Relaxed structures from a DFT study of an adlayer of OH on Al-terminated Al3Ti(110)

They can include metastable forms and reference structures, such as a clean host or a free molecule. Learned potentials proposed many of the starting structures, and made any amorphous part.

A slab (Al66H6O6Ti18), relaxed in rev-vdW-DF2 with the first 48 atoms held:
96
Lattice="10.842 0 0 -2.7105 12.9145 0 0 0 25" pbc="T T F"
Al 1.355 2.152 6
Al 4.066 2.152 6
Al 6.776 2.152 6
Al 9.487 2.152 6
Al -1.355 6.457 6
Al 1.355 6.457 6
Al 4.066 6.457 6
Al 6.776 6.457 6
Al -1.355 10.762 6
Al 1.355 10.762 6
Al 4.066 10.762 6
Al 6.776 10.762 6
Al 0 0 7.355
Ti 2.711 0 7.355
Al 5.421 0 7.355
Ti 8.132 0 7.355
Ti 0 4.305 7.355
Al 2.71 4.305 7.355
Ti 5.421 4.305 7.355
Al 8.132 4.305 7.355
Al 0 8.61 7.355
Ti 2.711 8.61 7.355
Al 5.421 8.61 7.355
Ti 8.131 8.61 7.355
Al 1.355 2.152 8.71
Al 4.066 2.152 8.71
Al 6.776 2.152 8.71
Al 9.487 2.152 8.71
Al -1.355 6.457 8.71
Al 1.355 6.457 8.71
Al 4.066 6.457 8.71
Al 6.776 6.457 8.71
Al -1.355 10.762 8.71
Al 1.355 10.762 8.71
Al 4.066 10.762 8.71
Al 6.776 10.762 8.71
Ti 0 0 10.066
Al 2.711 0 10.066
Ti 5.421 0 10.066
Al 8.132 0 10.066
Al 0 4.305 10.066
Ti 2.71 4.305 10.066
Al 5.421 4.305 10.066
Ti 8.132 4.305 10.066
Ti 0 8.61 10.066
Al 2.711 8.61 10.066
Ti 5.421 8.61 10.066
Al 8.131 8.61 10.066
Al 1.372 2.173 11.409
Al 4.077 2.18 11.416
Al 6.765 2.182 11.416
Al 9.468 2.174 11.41
Al -1.346 6.445 11.414
Al 1.344 6.441 11.407
Al 4.046 6.449 11.409
Al 6.792 6.455 11.41
Al 1.363 10.745 11.467
Al 4.055 10.743 11.474
Al -1.348 10.767 11.456
Al 6.77 10.767 11.457
Ti 2.707 0.019 12.724
Ti 8.131 0.024 12.725
Ti 0.001 4.271 12.743
Ti 5.419 4.377 12.747
Ti 2.711 8.583 12.709
Ti 8.128 8.61 12.723
Al -0.002 0.102 12.84
Al 5.416 0.11 12.801
Al 0.004 8.549 12.801
Al 5.418 8.547 12.832
Al 2.707 4.32 13.022
Al 8.135 4.321 13.019
Al 1.339 2.142 14.087
Al 3.971 2.084 14.092
Al 6.87 2.084 14.092
Al 9.5 2.141 14.086
Al 1.418 6.54 14.09
Al 4.076 6.501 14.09
Al 6.776 6.508 14.087
Al 9.418 6.551 14.095
Al -1.38 10.746 14.213
Al 6.786 10.758 14.205
Al 1.254 10.95 14.201
Al 4.159 10.981 14.204
O 5.42 2.333 15.316
O 0 6.431 15.393
O -0.01 10.325 15.447
O 5.415 10.304 15.428
O 2.706 10.942 15.355
O 8.122 11.193 15.442
H 5.374 9.356 15.675
H 5.42 3.187 15.794
H 0.019 9.397 15.753
H 8.124 12.087 15.841
H -0.004 5.603 15.915
H 2.713 10.52 16.232

A slab (Al66H9O9Ti18), relaxed in rev-vdW-DF2 with the first 48 atoms held:
102
Lattice="10.842 0 0 -2.7105 12.9145 0 0 0 25" pbc="T T F"
Al 1.355 2.152 6
Al 4.066 2.152 6
Al 6.776 2.152 6
Al 9.487 2.152 6
Al -1.355 6.457 6
Al 1.355 6.457 6
Al 4.066 6.457 6
Al 6.776 6.457 6
Al -1.355 10.762 6
Al 1.355 10.762 6
Al 4.066 10.762 6
Al 6.776 10.762 6
Al 0 0 7.355
Ti 2.711 0 7.355
Al 5.421 0 7.355
Ti 8.132 0 7.355
Ti 0 4.305 7.355
Al 2.71 4.305 7.355
Ti 5.421 4.305 7.355
Al 8.132 4.305 7.355
Al 0 8.61 7.355
Ti 2.711 8.61 7.355
Al 5.421 8.61 7.355
Ti 8.131 8.61 7.355
Al 1.355 2.152 8.71
Al 4.066 2.152 8.71
Al 6.776 2.152 8.71
Al 9.487 2.152 8.71
Al -1.355 6.457 8.71
Al 1.355 6.457 8.71
Al 4.066 6.457 8.71
Al 6.776 6.457 8.71
Al -1.355 10.762 8.71
Al 1.355 10.762 8.71
Al 4.066 10.762 8.71
Al 6.776 10.762 8.71
Ti 0 0 10.066
Al 2.711 0 10.066
Ti 5.421 0 10.066
Al 8.132 0 10.066
Al 0 4.305 10.066
Ti 2.71 4.305 10.066
Al 5.421 4.305 10.066
Ti 8.132 4.305 10.066
Ti 0 8.61 10.066
Al 2.711 8.61 10.066
Ti 5.421 8.61 10.066
Al 8.131 8.61 10.066
Al 6.791 2.137 11.443
Al 1.367 2.162 11.418
Al 9.501 2.152 11.417
Al 1.353 6.467 11.425
Al 9.485 6.454 11.45
Al -1.387 10.77 11.422
Al 1.318 10.784 11.393
Al 4.075 10.806 11.414
Al 6.801 10.79 11.411
Al 4.073 2.132 11.498
Al 6.758 6.447 11.454
Al 4.071 6.49 11.6
Ti 8.151 0.005 12.741
Ti 5.418 4.239 12.666
Ti 8.133 8.593 12.7
Ti -0.026 12.909 12.706
Al 2.732 4.337 12.813
Al 8.106 4.294 12.761
Ti 0.013 4.359 12.785
Ti 2.7 8.725 12.758
Al 5.464 8.754 12.804
Al 5.445 0.042 12.854
Al -0.005 8.724 12.936
Al -0.001 0.055 12.953
Al 1.292 2.279 14.055
Al 9.526 2.261 14.082
Al 1.553 6.548 14.079
Al 4.046 10.799 14.112
Al -1.282 10.895 14.082
Al 1.366 10.9 14.063
Al 6.703 10.876 14.087
Al 6.668 2.279 14.225
Al 6.618 6.507 14.172
Al 9.271 6.665 14.159
O -0.035 5.845 14.827
Al 3.837 7.569 14.782
Al 4.205 3.205 14.971
O 2.662 2.135 15.328
O 8.136 10.514 15.298
O 8.186 2.354 15.422
O 8.037 5.991 15.393
O 5.309 6.732 15.489
H 2.811 1.208 15.611
O 5.428 1.908 15.633
H 8.044 5.035 15.615
H -0.009 5.32 15.649
O 2.585 6.473 15.641
H 8.146 9.577 15.602
H 5.172 0.963 15.678
H 5.05 5.876 15.948
H 2.964 5.621 16.016
H 8.175 1.656 16.105
O 4.14 4.415 16.331
H 4.183 4.074 17.241

A slab (Al66H9O9Ti18), relaxed in rev-vdW-DF2 with the first 48 atoms held:
102
Lattice="10.842 0 0 -2.7105 12.9145 0 0 0 25" pbc="T T F"
Al 1.355 2.152 6
Al 4.066 2.152 6
Al 6.776 2.152 6
Al 9.487 2.152 6
Al -1.355 6.457 6
Al 1.355 6.457 6
Al 4.066 6.457 6
Al 6.776 6.457 6
Al -1.355 10.762 6
Al 1.355 10.762 6
Al 4.066 10.762 6
Al 6.776 10.762 6
Al 0 0 7.355
Ti 2.711 0 7.355
Al 5.421 0 7.355
Ti 8.132 0 7.355
Ti 0 4.305 7.355
Al 2.71 4.305 7.355
Ti 5.421 4.305 7.355
Al 8.132 4.305 7.355
Al 0 8.61 7.355
Ti 2.711 8.61 7.355
Al 5.421 8.61 7.355
Ti 8.131 8.61 7.355
Al 1.355 2.152 8.71
Al 4.066 2.152 8.71
Al 6.776 2.152 8.71
Al 9.487 2.152 8.71
Al -1.355 6.457 8.71
Al 1.355 6.457 8.71
Al 4.066 6.457 8.71
Al 6.776 6.457 8.71
Al -1.355 10.762 8.71
Al 1.355 10.762 8.71
Al 4.066 10.762 8.71
Al 6.776 10.762 8.71
Ti 0 0 10.066
Al 2.711 0 10.066
Ti 5.421 0 10.066
Al 8.132 0 10.066
Al 0 4.305 10.066
Ti 2.71 4.305 10.066
Al 5.421 4.305 10.066
Ti 8.132 4.305 10.066
Ti 0 8.61 10.066
Al 2.711 8.61 10.066
Ti 5.421 8.61 10.066
Al 8.131 8.61 10.066
Al 1.369 2.141 11.416
Al 6.766 2.151 11.446
Al 9.481 2.151 11.405
Al 4.07 6.455 11.416
Al -1.389 10.765 11.412
Al 1.337 10.785 11.386
Al 4.085 10.799 11.404
Al 6.8 10.774 11.42
Al 4.076 2.125 11.53
Al 6.773 6.449 11.451
Al -1.347 6.459 11.453
Al 1.371 6.498 11.621
Ti 8.137 0.009 12.73
Ti -0.003 4.305 12.728
Ti 8.118 8.582 12.7
Ti 2.729 8.737 12.729
Ti -0.026 12.88 12.719
Al 2.739 4.257 12.763
Ti 5.4 4.33 12.772
Al 8.125 4.3 12.765
Al 2.73 12.895 12.821
Al 5.419 8.733 12.915
Al -0.018 8.755 12.851
Al -0.012 0.053 12.958
Al 1.231 2.285 14.05
Al 9.489 2.251 14.082
Al 3.807 6.613 14.073
Al 1.38 10.827 14.09
Al 4.048 10.827 14.094
Al -1.283 10.892 14.08
Al 6.691 10.89 14.085
Al 6.713 2.219 14.193
Al -1.303 6.558 14.223
Al 6.913 6.657 14.174
Al 1.152 5.7 14.598
Al 4.213 2.939 14.893
O 5.368 5.956 14.857
O 2.641 1.955 15.242
O 8.133 10.446 15.261
O 8.144 6.02 15.421
H 5.25 0.717 15.505
H 2.714 1.02 15.532
O 5.449 1.678 15.543
O 8.181 2.392 15.451
O 2.707 6.091 15.5
O 0.03 6.843 15.536
H 8.117 9.491 15.51
H 5.22 5.292 15.602
H 8.151 5.08 15.7
H 0.324 7.743 15.784
H 3.144 5.343 16.016
H 8.177 1.705 16.145
O 4.242 4.114 16.3
H 4.393 3.759 17.192

A slab (Al66H9O9Ti18), relaxed in rev-vdW-DF2 with the first 48 atoms held:
102
Lattice="10.842 0 0 -2.7105 12.9145 0 0 0 25" pbc="T T F"
Al 1.355 2.152 6
Al 4.066 2.152 6
Al 6.776 2.152 6
Al 9.487 2.152 6
Al -1.355 6.457 6
Al 1.355 6.457 6
Al 4.066 6.457 6
Al 6.776 6.457 6
Al -1.355 10.762 6
Al 1.355 10.762 6
Al 4.066 10.762 6
Al 6.776 10.762 6
Al 0 0 7.355
Ti 2.711 0 7.355
Al 5.421 0 7.355
Ti 8.132 0 7.355
Ti 0 4.305 7.355
Al 2.71 4.305 7.355
Ti 5.421 4.305 7.355
Al 8.132 4.305 7.355
Al 0 8.61 7.355
Ti 2.711 8.61 7.355
Al 5.421 8.61 7.355
Ti 8.131 8.61 7.355
Al 1.355 2.152 8.71
Al 4.066 2.152 8.71
Al 6.776 2.152 8.71
Al 9.487 2.152 8.71
Al -1.355 6.457 8.71
Al 1.355 6.457 8.71
Al 4.066 6.457 8.71
Al 6.776 6.457 8.71
Al -1.355 10.762 8.71
Al 1.355 10.762 8.71
Al 4.066 10.762 8.71
Al 6.776 10.762 8.71
Ti 0 0 10.066
Al 2.711 0 10.066
Ti 5.421 0 10.066
Al 8.132 0 10.066
Al 0 4.305 10.066
Ti 2.71 4.305 10.066
Al 5.421 4.305 10.066
Ti 8.132 4.305 10.066
Ti 0 8.61 10.066
Al 2.711 8.61 10.066
Ti 5.421 8.61 10.066
Al 8.131 8.61 10.066
Al 1.355 2.148 11.384
Al 9.481 2.167 11.411
Al -1.347 6.452 11.439
Al 4.055 6.46 11.416
Al 6.786 6.459 11.415
Al -1.345 10.761 11.417
Al 1.349 10.754 11.441
Al 4.048 10.776 11.419
Al 6.77 10.775 11.428
Al 4.077 2.169 11.484
Al 6.782 2.162 11.457
Al 1.351 6.449 11.452
Ti 8.143 0.025 12.711
Ti 5.399 4.312 12.737
Ti -0.009 4.352 12.73
Ti 2.706 8.613 12.697
Al 5.455 0.005 12.826
Ti 2.695 0.077 12.761
Al 2.707 4.352 12.789
Al 8.117 4.354 12.778
Ti 8.13 8.629 12.751
Al 0 8.677 12.876
Al 10.827 0.057 13
Al 5.413 8.673 13.035
Al 1.224 2.298 13.97
Al 9.5 2.256 14.065
Al 6.701 6.44 14.107
Al 4.152 6.46 14.113
Al -1.443 10.803 14.101
Al 6.794 10.789 14.094
Al 4.203 10.889 14.071
Al 6.678 2.275 14.21
Al 9.314 6.607 14.181
Al 1.548 6.669 14.233
Al 1.286 10.913 14.183
O 2.791 1.591 14.757
Al 4.147 3.005 14.865
O 0.014 5.961 15.03
O 2.79 10.579 15.306
O 8.191 2.346 15.421
H 0.047 5.053 15.414
O 8.01 6.147 15.479
O 2.863 6.238 15.472
O -0.112 10.685 15.476
H 2.659 1.05 15.562
O 5.446 1.833 15.6
H 5.252 0.877 15.682
H 2.824 9.68 15.701
H 8.007 5.246 15.863
H 2.984 5.33 15.924
H -0.129 9.887 16.044
H 8.18 1.625 16.081
O 3.463 3.833 16.307
H 3.936 3.76 17.15

A slab (Al66H9O9Ti18), relaxed in rev-vdW-DF2 with the first 48 atoms held:
102
Lattice="10.842 0 0 -2.7105 12.9145 0 0 0 25" pbc="T T F"
Al 1.355 2.152 6
Al 4.066 2.152 6
Al 6.776 2.152 6
Al 9.487 2.152 6
Al -1.355 6.457 6
Al 1.355 6.457 6
Al 4.066 6.457 6
Al 6.776 6.457 6
Al -1.355 10.762 6
Al 1.355 10.762 6
Al 4.066 10.762 6
Al 6.776 10.762 6
Al 0 0 7.355
Ti 2.711 0 7.355
Al 5.421 0 7.355
Ti 8.132 0 7.355
Ti 0 4.305 7.355
Al 2.71 4.305 7.355
Ti 5.421 4.305 7.355
Al 8.132 4.305 7.355
Al 0 8.61 7.355
Ti 2.711 8.61 7.355
Al 5.421 8.61 7.355
Ti 8.131 8.61 7.355
Al 1.355 2.152 8.71
Al 4.066 2.152 8.71
Al 6.776 2.152 8.71
Al 9.487 2.152 8.71
Al -1.355 6.457 8.71
Al 1.355 6.457 8.71
Al 4.066 6.457 8.71
Al 6.776 6.457 8.71
Al -1.355 10.762 8.71
Al 1.355 10.762 8.71
Al 4.066 10.762 8.71
Al 6.776 10.762 8.71
Ti 0 0 10.066
Al 2.711 0 10.066
Ti 5.421 0 10.066
Al 8.132 0 10.066
Al 0 4.305 10.066
Ti 2.71 4.305 10.066
Al 5.421 4.305 10.066
Ti 8.132 4.305 10.066
Ti 0 8.61 10.066
Al 2.711 8.61 10.066
Ti 5.421 8.61 10.066
Al 8.131 8.61 10.066
Al 1.373 2.136 11.415
Al 6.766 2.143 11.447
Al 9.479 2.147 11.403
Al 6.767 6.449 11.442
Al -1.342 6.459 11.45
Al 4.068 6.451 11.416
Al -1.382 10.775 11.4
Al 1.339 10.784 11.387
Al 4.08 10.798 11.405
Al 6.793 10.787 11.412
Al 4.078 2.119 11.532
Al 1.373 6.493 11.627
Ti -0.003 4.288 12.735
Ti 8.118 8.601 12.704
Ti 2.727 8.74 12.732
Ti -0.022 12.866 12.711
Ti 5.425 12.91 12.729
Al 2.739 4.249 12.767
Ti 5.399 4.325 12.772
Al 8.123 4.294 12.768
Al 2.729 12.881 12.825
Al -0.01 0.048 12.911
Al -0.02 8.739 12.859
Al 5.42 8.715 12.917
Al 9.487 2.235 14.083
Al 1.241 2.267 14.051
Al 3.804 6.609 14.07
Al -1.337 10.834 14.095
Al 1.364 10.837 14.093
Al 4.062 10.828 14.099
Al 6.744 10.821 14.107
Al 6.709 2.214 14.19
Al -1.308 6.535 14.215
Al 6.903 6.652 14.162
Al 1.152 5.705 14.592
Al 4.21 2.934 14.894
O 5.363 5.951 14.855
O 2.647 1.935 15.25
O 8.178 2.379 15.45
O 8.132 6.043 15.416
O 8.133 10.842 15.435
H 5.25 0.713 15.504
H 2.752 0.982 15.47
O 5.45 1.674 15.543
O 2.704 6.093 15.499
O 0.018 6.834 15.526
H 5.217 5.292 15.604
H 8.132 5.113 15.724
H 0.28 7.735 15.8
H 3.139 5.341 16.013
H 8.161 1.69 16.142
H 8.132 11.589 16.068
O 4.228 4.109 16.301
H 4.368 3.754 17.194

A slab (Al66H12O12Ti18), relaxed in rev-vdW-DF2 with the first 48 atoms held:
108
Lattice="10.842 0 0 -2.7105 12.9145 0 0 0 25" pbc="T T F"
Al 1.355 2.152 6
Al 4.066 2.152 6
Al 6.776 2.152 6
Al 9.487 2.152 6
Al -1.355 6.457 6
Al 1.355 6.457 6
Al 4.066 6.457 6
Al 6.776 6.457 6
Al -1.355 10.762 6
Al 1.355 10.762 6
Al 4.066 10.762 6
Al 6.776 10.762 6
Al 0 0 7.355
Ti 2.711 0 7.355
Al 5.421 0 7.355
Ti 8.132 0 7.355
Ti 0 4.305 7.355
Al 2.71 4.305 7.355
Ti 5.421 4.305 7.355
Al 8.132 4.305 7.355
Al 0 8.61 7.355
Ti 2.711 8.61 7.355
Al 5.421 8.61 7.355
Ti 8.131 8.61 7.355
Al 1.355 2.152 8.71
Al 4.066 2.152 8.71
Al 6.776 2.152 8.71
Al 9.487 2.152 8.71
Al -1.355 6.457 8.71
Al 1.355 6.457 8.71
Al 4.066 6.457 8.71
Al 6.776 6.457 8.71
Al -1.355 10.762 8.71
Al 1.355 10.762 8.71
Al 4.066 10.762 8.71
Al 6.776 10.762 8.71
Ti 0 0 10.066
Al 2.711 0 10.066
Ti 5.421 0 10.066
Al 8.132 0 10.066
Al 0 4.305 10.066
Ti 2.71 4.305 10.066
Al 5.421 4.305 10.066
Ti 8.132 4.305 10.066
Ti 0 8.61 10.066
Al 2.711 8.61 10.066
Ti 5.421 8.61 10.066
Al 8.131 8.61 10.066
Al 1.383 2.135 11.396
Al 9.512 2.147 11.402
Al 6.759 2.165 11.391
Al 4.043 6.442 11.421
Al 1.345 6.459 11.419
Al 6.799 6.464 11.435
Al -1.373 10.765 11.427
Al 1.359 10.766 11.386
Al 4.059 2.156 11.53
Al 4.058 10.801 11.512
Al 6.8 10.804 11.471
Al -1.34 6.446 11.569
Ti 0.009 4.255 12.701
Ti 5.386 4.366 12.688
Ti 2.678 8.627 12.669
Ti 8.182 8.59 12.729
Al 5.562 8.655 12.741
Ti -0.015 12.905 12.7
Ti 8.122 0.044 12.806
Al 5.424 0.074 12.812
Al 2.657 4.338 12.77
Al 8.097 4.266 12.794
Al -0.005 0.097 12.895
Al 0.022 8.712 12.94
Al 1.312 2.276 14.048
Al 1.333 10.938 14.015
Al 6.859 2.194 14.09
Al 9.495 2.21 14.092
Al 1.295 6.503 14.084
O 4.208 8.181 14.088
Al -1.285 10.956 14.067
Al 6.961 6.469 14.188
Al 6.593 10.86 14.225
Al 4.292 6.169 14.392
Al 4.314 2.832 14.527
H 4.431 8.709 14.895
Al -1.557 7.42 15.043
Al 4.202 11.903 15.105
O 8.152 10.625 15.22
O 2.758 2.116 15.305
O 2.637 10.784 15.318
H 8.508 5.03 15.393
O 2.716 6.346 15.36
O -0.008 6.414 15.414
O 5.689 2.168 15.568
O 8.186 5.945 15.556
O 5.613 6.661 15.611
O 5.341 10.426 15.634
H 2.852 1.206 15.663
H -0.192 5.499 15.715
H 8.364 9.821 15.827
H 2.691 9.951 15.82
H 2.534 5.674 16.042
H 5.88 1.331 16.118
H 5.895 6.022 16.29
O -1.771 8.553 16.413
H 5.688 10.331 16.543
O 3.915 12.878 16.588
H 8.988 8.239 17.327
H 3.401 12.446 17.289

A slab (Al66H12O12Ti18), relaxed in rev-vdW-DF2 with the first 48 atoms held:
108
Lattice="10.842 0 0 -2.7105 12.9145 0 0 0 25" pbc="T T F"
Al 1.355 2.152 6
Al 4.066 2.152 6
Al 6.776 2.152 6
Al 9.487 2.152 6
Al -1.355 6.457 6
Al 1.355 6.457 6
Al 4.066 6.457 6
Al 6.776 6.457 6
Al -1.355 10.762 6
Al 1.355 10.762 6
Al 4.066 10.762 6
Al 6.776 10.762 6
Al 0 0 7.355
Ti 2.711 0 7.355
Al 5.421 0 7.355
Ti 8.132 0 7.355
Ti 0 4.305 7.355
Al 2.71 4.305 7.355
Ti 5.421 4.305 7.355
Al 8.132 4.305 7.355
Al 0 8.61 7.355
Ti 2.711 8.61 7.355
Al 5.421 8.61 7.355
Ti 8.131 8.61 7.355
Al 1.355 2.152 8.71
Al 4.066 2.152 8.71
Al 6.776 2.152 8.71
Al 9.487 2.152 8.71
Al -1.355 6.457 8.71
Al 1.355 6.457 8.71
Al 4.066 6.457 8.71
Al 6.776 6.457 8.71
Al -1.355 10.762 8.71
Al 1.355 10.762 8.71
Al 4.066 10.762 8.71
Al 6.776 10.762 8.71
Ti 0 0 10.066
Al 2.711 0 10.066
Ti 5.421 0 10.066
Al 8.132 0 10.066
Al 0 4.305 10.066
Ti 2.71 4.305 10.066
Al 5.421 4.305 10.066
Ti 8.132 4.305 10.066
Ti 0 8.61 10.066
Al 2.711 8.61 10.066
Ti 5.421 8.61 10.066
Al 8.131 8.61 10.066
Al 1.379 2.133 11.4
Al 9.509 2.143 11.4
Al 6.757 2.162 11.39
Al 4.048 6.441 11.41
Al 1.354 6.47 11.439
Al 6.803 6.456 11.443
Al -1.364 10.769 11.43
Al 1.366 10.776 11.392
Al 4.056 2.143 11.468
Al 4.055 10.802 11.517
Al 6.802 10.804 11.468
Al -1.333 6.445 11.578
Ti 0.011 4.252 12.699
Ti 5.387 4.346 12.68
Ti 2.689 8.624 12.666
Ti 8.188 8.595 12.72
Al 5.575 8.652 12.743
Ti 0.005 12.912 12.704
Ti 8.127 0.039 12.79
Al 5.419 0.093 12.808
Al 2.678 4.295 12.813
Al 8.094 4.264 12.798
Al 0.004 0.101 12.874
Al 0.032 8.679 12.927
Al 1.385 10.895 14.022
Al 6.859 2.186 14.095
Al 9.48 2.204 14.089
Al 1.257 2.271 14.063
Al 1.163 6.402 14.138
O 4.207 8.23 14.095
Al -1.252 10.954 14.078
Al 6.981 6.468 14.196
Al 6.644 10.872 14.215
Al 4.225 2.47 14.316
Al 4.229 6.22 14.345
H 4.394 8.819 14.874
Al 9.234 7.56 15.111
Al 4.261 11.906 15.091
O 2.685 1.953 15.277
H 8.661 5.121 15.33
O 2.664 6.308 15.328
O 8.181 10.758 15.26
O 2.642 10.929 15.4
O 5.615 2.111 15.517
O 8.241 5.986 15.54
H 2.703 1.025 15.601
O 5.583 6.573 15.572
O 0.025 6.76 15.602
O 5.373 10.398 15.57
H 8.357 9.953 15.884
H 5.787 1.291 16.076
H 2.62 6.962 16.051
H 5.808 5.897 16.238
H -0.068 6.013 16.225
H 2.326 11.136 16.301
O 8.848 8.638 16.498
H 5.653 10.189 16.483
O 3.998 12.812 16.626
H 7.476 0.372 16.981
H -1.503 8.618 17.332

A slab (Al66H12O12Ti18), relaxed in rev-vdW-DF2 with the first 48 atoms held:
108
Lattice="10.842 0 0 -2.7105 12.9145 0 0 0 25" pbc="T T F"
Al 1.355 2.152 6
Al 4.066 2.152 6
Al 6.776 2.152 6
Al 9.487 2.152 6
Al -1.355 6.457 6
Al 1.355 6.457 6
Al 4.066 6.457 6
Al 6.776 6.457 6
Al -1.355 10.762 6
Al 1.355 10.762 6
Al 4.066 10.762 6
Al 6.776 10.762 6
Al 0 0 7.355
Ti 2.711 0 7.355
Al 5.421 0 7.355
Ti 8.132 0 7.355
Ti 0 4.305 7.355
Al 2.71 4.305 7.355
Ti 5.421 4.305 7.355
Al 8.132 4.305 7.355
Al 0 8.61 7.355
Ti 2.711 8.61 7.355
Al 5.421 8.61 7.355
Ti 8.131 8.61 7.355
Al 1.355 2.152 8.71
Al 4.066 2.152 8.71
Al 6.776 2.152 8.71
Al 9.487 2.152 8.71
Al -1.355 6.457 8.71
Al 1.355 6.457 8.71
Al 4.066 6.457 8.71
Al 6.776 6.457 8.71
Al -1.355 10.762 8.71
Al 1.355 10.762 8.71
Al 4.066 10.762 8.71
Al 6.776 10.762 8.71
Ti 0 0 10.066
Al 2.711 0 10.066
Ti 5.421 0 10.066
Al 8.132 0 10.066
Al 0 4.305 10.066
Ti 2.71 4.305 10.066
Al 5.421 4.305 10.066
Ti 8.132 4.305 10.066
Ti 0 8.61 10.066
Al 2.711 8.61 10.066
Ti 5.421 8.61 10.066
Al 8.131 8.61 10.066
Al 4.073 2.135 11.437
Al 6.793 2.131 11.42
Al 9.487 2.138 11.448
Al 6.782 6.47 11.431
Al 9.467 6.466 11.432
Al -1.341 10.751 11.435
Al 1.381 10.753 11.405
Al 4.066 10.765 11.419
Al 6.77 10.752 11.436
Al 1.346 2.142 11.539
Al 1.347 6.471 11.516
Al 4.06 6.481 11.475
Ti 5.426 4.303 12.734
Ti -0.006 4.357 12.68
Ti 2.729 8.646 12.691
Ti 8.139 8.702 12.734
Ti 0 12.807 12.718
Ti 5.441 12.815 12.734
Al 8.096 12.909 12.734
Al 2.69 4.21 12.837
Al 8.156 4.3 12.838
Al 0.033 8.591 12.787
Al 5.4 8.624 12.757
Al 2.726 12.852 13.089
Al 4.188 2.194 14.137
Al 6.75 2.229 14.053
Al 6.703 6.397 14.117
Al -1.115 6.473 14.127
Al 1.345 10.615 14.147
Al 9.656 2.26 14.171
Al 4.082 6.248 14.191
Al 4.101 10.636 14.153
Al 1.647 1.487 14.446
O 8.194 9.898 14.522
Al 6.757 11.268 14.625
Al -1.259 11.421 14.672
Al 1.146 5.309 15.021
O 8.173 6.766 15.188
O 8.148 2.073 15.325
O 2.605 6.499 15.276
H 8.228 9.298 15.298
O 5.398 6.862 15.413
H 2.362 7.45 15.354
O 0.147 1.895 15.496
O 2.954 2.217 15.553
O 5.474 10.319 15.642
H 8.122 1.184 15.741
O -0.069 6.592 15.717
H 5.352 7.809 15.669
O 0.033 10.491 15.681
O 8.114 11.889 15.861
H 0.387 2.706 16.04
H 2.655 3.048 16.02
H 0.192 7.497 15.982
H 8.215 6.429 16.106
H 8.073 12.846 16.074
O 1.345 4.165 16.42
H 5.269 10.65 16.538
H 0.305 10.9 16.525
H 1.349 4.553 17.311

A slab (Al66H12O12Ti18), relaxed in rev-vdW-DF2 with the first 48 atoms held:
108
Lattice="10.842 0 0 -2.7105 12.9145 0 0 0 25" pbc="T T F"
Al 1.355 2.152 6
Al 4.066 2.152 6
Al 6.776 2.152 6
Al 9.487 2.152 6
Al -1.355 6.457 6
Al 1.355 6.457 6
Al 4.066 6.457 6
Al 6.776 6.457 6
Al -1.355 10.762 6
Al 1.355 10.762 6
Al 4.066 10.762 6
Al 6.776 10.762 6
Al 0 0 7.355
Ti 2.711 0 7.355
Al 5.421 0 7.355
Ti 8.132 0 7.355
Ti 0 4.305 7.355
Al 2.71 4.305 7.355
Ti 5.421 4.305 7.355
Al 8.132 4.305 7.355
Al 0 8.61 7.355
Ti 2.711 8.61 7.355
Al 5.421 8.61 7.355
Ti 8.131 8.61 7.355
Al 1.355 2.152 8.71
Al 4.066 2.152 8.71
Al 6.776 2.152 8.71
Al 9.487 2.152 8.71
Al -1.355 6.457 8.71
Al 1.355 6.457 8.71
Al 4.066 6.457 8.71
Al 6.776 6.457 8.71
Al -1.355 10.762 8.71
Al 1.355 10.762 8.71
Al 4.066 10.762 8.71
Al 6.776 10.762 8.71
Ti 0 0 10.066
Al 2.711 0 10.066
Ti 5.421 0 10.066
Al 8.132 0 10.066
Al 0 4.305 10.066
Ti 2.71 4.305 10.066
Al 5.421 4.305 10.066
Ti 8.132 4.305 10.066
Ti 0 8.61 10.066
Al 2.711 8.61 10.066
Ti 5.421 8.61 10.066
Al 8.131 8.61 10.066
Al 1.376 2.138 11.401
Al 4.061 2.147 11.443
Al 9.507 2.144 11.401
Al 6.757 2.161 11.391
Al 4.049 6.44 11.416
Al 1.353 6.457 11.441
Al 6.801 6.458 11.444
Al -1.367 10.777 11.429
Al 1.369 10.782 11.394
Al 4.056 10.794 11.516
Al 6.802 10.806 11.47
Al -1.336 6.447 11.581
Ti 2.715 0.011 12.704
Ti 0.01 4.25 12.703
Ti 5.4 4.341 12.669
Ti 2.675 8.621 12.666
Ti 8.175 8.598 12.718
Ti 8.124 0.038 12.787
Al 5.414 0.081 12.805
Al 2.691 4.267 12.809
Al 8.099 4.262 12.799
Al 5.555 8.666 12.764
Al 0.002 0.103 12.877
Al 0.019 8.701 12.916
Al 1.366 10.899 14.023
Al 6.847 2.192 14.085
Al 9.483 2.207 14.091
Al 1.282 2.256 14.087
Al 1.188 6.46 14.126
O 4.153 8.194 14.128
Al -1.258 10.962 14.079
Al 7.003 6.46 14.187
Al 6.636 10.876 14.227
Al 4.155 2.328 14.26
Al 4.231 6.239 14.317
H 4.288 8.757 14.93
Al 9.23 7.58 15.108
Al 4.251 11.917 15.095
H 8.7 5.139 15.339
O 2.681 6.188 15.334
O 8.179 10.767 15.262
O 2.647 2.179 15.428
O 2.643 10.92 15.377
O 5.579 2.109 15.474
O 8.258 5.995 15.539
O 5.605 6.53 15.533
O 0.027 6.795 15.562
O 5.378 10.442 15.594
H 2.581 5.313 15.762
H 2.638 1.344 15.94
H 8.359 9.96 15.884
H 5.765 1.3 16.045
H 5.82 5.872 16.22
H -0.007 6.132 16.277
H 2.336 11.052 16.295
O 8.855 8.65 16.504
H 5.651 10.226 16.506
O 3.96 12.835 16.618
H 7.437 0.386 16.99
H -1.439 8.674 17.303
